Relaxed structures from a DFT study of these cases:
- the step along [001] on the (110) surface of MoSi2; C11b structure, unreconstructed, one layer high, from the vicinal (320) surface with terraces 11.3 Å wide
- the (320) surface of MoSi2; C11b structure, unreconstructed, vicinal to (110)

They can include metastable forms, forms that only their symmetry keeps from distorting, and reference structures, such as a clean host or a free molecule. Many lattices were held, and may come from another functional.

A slab (40 Mo and 80 Si atoms), relaxed in PBEsol:
120
Lattice="7.8221 0 0 0 11.5053 0 0 0 29.3" pbc="T T F"
Si 0.602 2.97 6.02
Si 3.309 2.97 6.02
Mo 5.867 2.942 6.153
Si 4.592 5.09 6.537
Si 7.141 5.09 6.537
Mo 1.956 5.084 6.577
Si 0.692 7.294 6.956
Si 3.219 7.294 6.956
Mo 5.867 7.281 7.004
Mo 1.956 9.484 7.45
Si 4.6 9.52 7.378
Si 7.134 9.52 7.378
Si 0.685 0.209 7.734
Si 3.226 0.209 7.734
Mo 5.867 0.232 7.828
Mo 1.956 2.445 8.241
Si 4.556 2.424 8.18
Si 7.177 2.424 8.18
Si 0.663 4.645 8.675
Si 3.248 4.645 8.675
Mo 5.867 4.661 8.737
Si 4.578 6.861 9.121
Si 7.155 6.861 9.121
Mo 1.956 6.858 9.169
Si 0.665 9.073 9.552
Si 3.246 9.073 9.552
Mo 5.867 9.056 9.594
Mo 1.956 11.275 10.008
Si 4.579 11.283 9.954
Si 7.155 11.283 9.954
Si 0.662 1.978 10.425
Si 3.249 1.978 10.425
Mo 5.867 1.985 10.438
Mo 1.956 4.191 10.898
Si 4.573 4.192 10.895
Si 7.16 4.192 10.895
Si 0.658 6.409 11.339
Si 3.253 6.409 11.339
Mo 5.867 6.412 11.355
Mo 1.956 8.628 11.784
Si 4.57 8.628 11.775
Si 7.163 8.628 11.775
Si 0.662 10.842 12.205
Si 3.249 10.842 12.205
Mo 5.867 10.843 12.213
Si 4.574 1.543 12.648
Si 7.159 1.543 12.648
Mo 1.956 1.546 12.66
Si 0.663 3.754 13.1
Si 3.248 3.754 13.1
Mo 5.867 3.755 13.105
Mo 1.956 5.97 13.548
Si 4.574 5.972 13.547
Si 7.159 5.972 13.547
Si 0.664 8.189 13.985
Si 3.247 8.189 13.985
Mo 5.867 8.187 13.989
Mo 1.956 10.399 14.431
Si 4.575 10.401 14.427
Si 7.158 10.401 14.427
Si 0.664 1.105 14.873
Si 3.247 1.105 14.873
Mo 5.867 1.106 14.869
Mo 1.956 3.319 15.311
Si 4.575 3.316 15.315
Si 7.158 3.316 15.315
Si 0.663 5.533 15.753
Si 3.248 5.533 15.753
Mo 5.867 5.535 15.752
Mo 1.956 7.751 16.195
Si 4.575 7.752 16.2
Si 7.159 7.752 16.2
Mo 5.867 9.959 16.64
Si 0.663 9.962 16.652
Si 3.248 9.962 16.652
Mo 1.956 0.663 17.087
Si 4.573 0.663 17.095
Si 7.16 0.663 17.095
Si 0.659 2.877 17.525
Si 3.252 2.877 17.525
Mo 5.867 2.877 17.516
Mo 1.956 5.093 17.945
Si 4.569 5.097 17.961
Si 7.164 5.097 17.961
Si 0.662 7.313 18.405
Si 3.249 7.313 18.405
Mo 5.867 7.315 18.402
Mo 1.956 9.52 18.862
Si 4.573 9.528 18.875
Si 7.16 9.528 18.875
Si 0.668 0.222 19.346
Si 3.244 0.222 19.346
Mo 5.867 0.231 19.292
Mo 1.956 2.45 19.706
Si 4.576 2.433 19.748
Si 7.157 2.433 19.748
Mo 5.867 4.648 20.131
Si 0.667 4.645 20.179
Si 3.244 4.645 20.179
Mo 1.956 6.844 20.563
Si 4.574 6.86 20.625
Si 7.16 6.86 20.625
Si 0.645 9.081 21.12
Si 3.266 9.081 21.12
Mo 5.867 9.061 21.059
Mo 1.956 11.273 21.472
Si 4.596 11.296 21.566
Si 7.137 11.296 21.566
Si 0.689 1.986 21.922
Si 3.222 1.986 21.922
Mo 5.867 2.021 21.85
Mo 1.956 4.225 22.296
Si 4.603 4.211 22.344
Si 7.13 4.211 22.344
Mo 5.867 6.421 22.723
Si 0.681 6.415 22.763
Si 3.23 6.415 22.763
Mo 1.956 8.564 23.147
Si 4.513 8.535 23.28
Si 7.22 8.535 23.28

A slab (29 Mo and 58 Si atoms), relaxed in PBEsol:
87
Lattice="7.8221 0 0 0 11.5053 0 0 0 24.4" pbc="T T F"
Si 2.558 3.639 6.006
Si 5.264 3.639 6.006
Mo 0 3.612 6.132
Si 1.273 5.761 6.518
Si 6.549 5.761 6.518
Mo 3.911 5.756 6.556
Si 2.647 7.964 6.944
Si 5.175 7.964 6.944
Mo 0 7.954 6.986
Si 1.269 10.187 7.375
Mo 3.911 10.154 7.441
Si 6.553 10.187 7.375
Si 2.638 0.878 7.727
Si 5.185 0.878 7.727
Mo 0 0.899 7.815
Si 1.31 3.093 8.162
Mo 3.911 3.114 8.221
Si 6.513 3.093 8.162
Mo 0 5.333 8.716
Si 2.617 5.317 8.658
Si 5.205 5.317 8.658
Si 1.288 7.531 9.107
Si 6.534 7.531 9.107
Mo 3.911 7.527 9.153
Si 2.62 9.741 9.549
Si 5.202 9.741 9.549
Mo 0 9.724 9.583
Si 1.288 0.444 9.948
Si 6.534 0.444 9.948
Mo 3.911 0.438 9.994
Si 2.618 2.647 10.409
Si 5.204 2.647 10.409
Mo 0 2.653 10.414
Si 1.295 4.86 10.874
Mo 3.911 4.862 10.876
Si 6.528 4.86 10.874
Mo 0 7.085 11.336
Si 2.612 7.08 11.327
Si 5.21 7.08 11.327
Si 1.297 9.295 11.776
Mo 3.911 9.295 11.771
Si 6.525 9.295 11.776
Mo 0 0 12.2
Si 2.612 0 12.2
Si 5.21 0 12.2
Si 1.297 2.21 12.624
Mo 3.911 2.21 12.629
Si 6.525 2.21 12.624
Mo 0 4.42 13.064
Si 2.612 4.425 13.073
Si 5.21 4.425 13.073
Si 1.295 6.645 13.526
Mo 3.911 6.643 13.524
Si 6.528 6.645 13.526
Mo 0 8.852 13.986
Si 2.618 8.858 13.991
Si 5.204 8.858 13.991
Mo 3.911 11.067 14.406
Si 1.288 11.061 14.452
Si 6.534 11.061 14.452
Mo 0 1.781 14.817
Si 2.62 1.765 14.851
Si 5.202 1.765 14.851
Mo 3.911 3.978 15.247
Si 1.288 3.974 15.293
Si 6.534 3.974 15.293
Mo 0 6.173 15.684
Si 2.617 6.188 15.742
Si 5.205 6.188 15.742
Si 1.31 8.412 16.238
Mo 3.911 8.392 16.179
Si 6.513 8.412 16.238
Mo 0 10.606 16.585
Si 2.638 10.627 16.673
Si 5.185 10.627 16.673
Si 1.269 1.318 17.025
Si 6.553 1.318 17.025
Mo 3.911 1.351 16.959
Mo 0 3.552 17.414
Si 2.647 3.541 17.456
Si 5.175 3.541 17.456
Mo 3.911 5.749 17.844
Si 1.273 5.744 17.882
Si 6.549 5.744 17.882
Mo 0 7.893 18.268
Si 2.558 7.866 18.394
Si 5.264 7.866 18.394
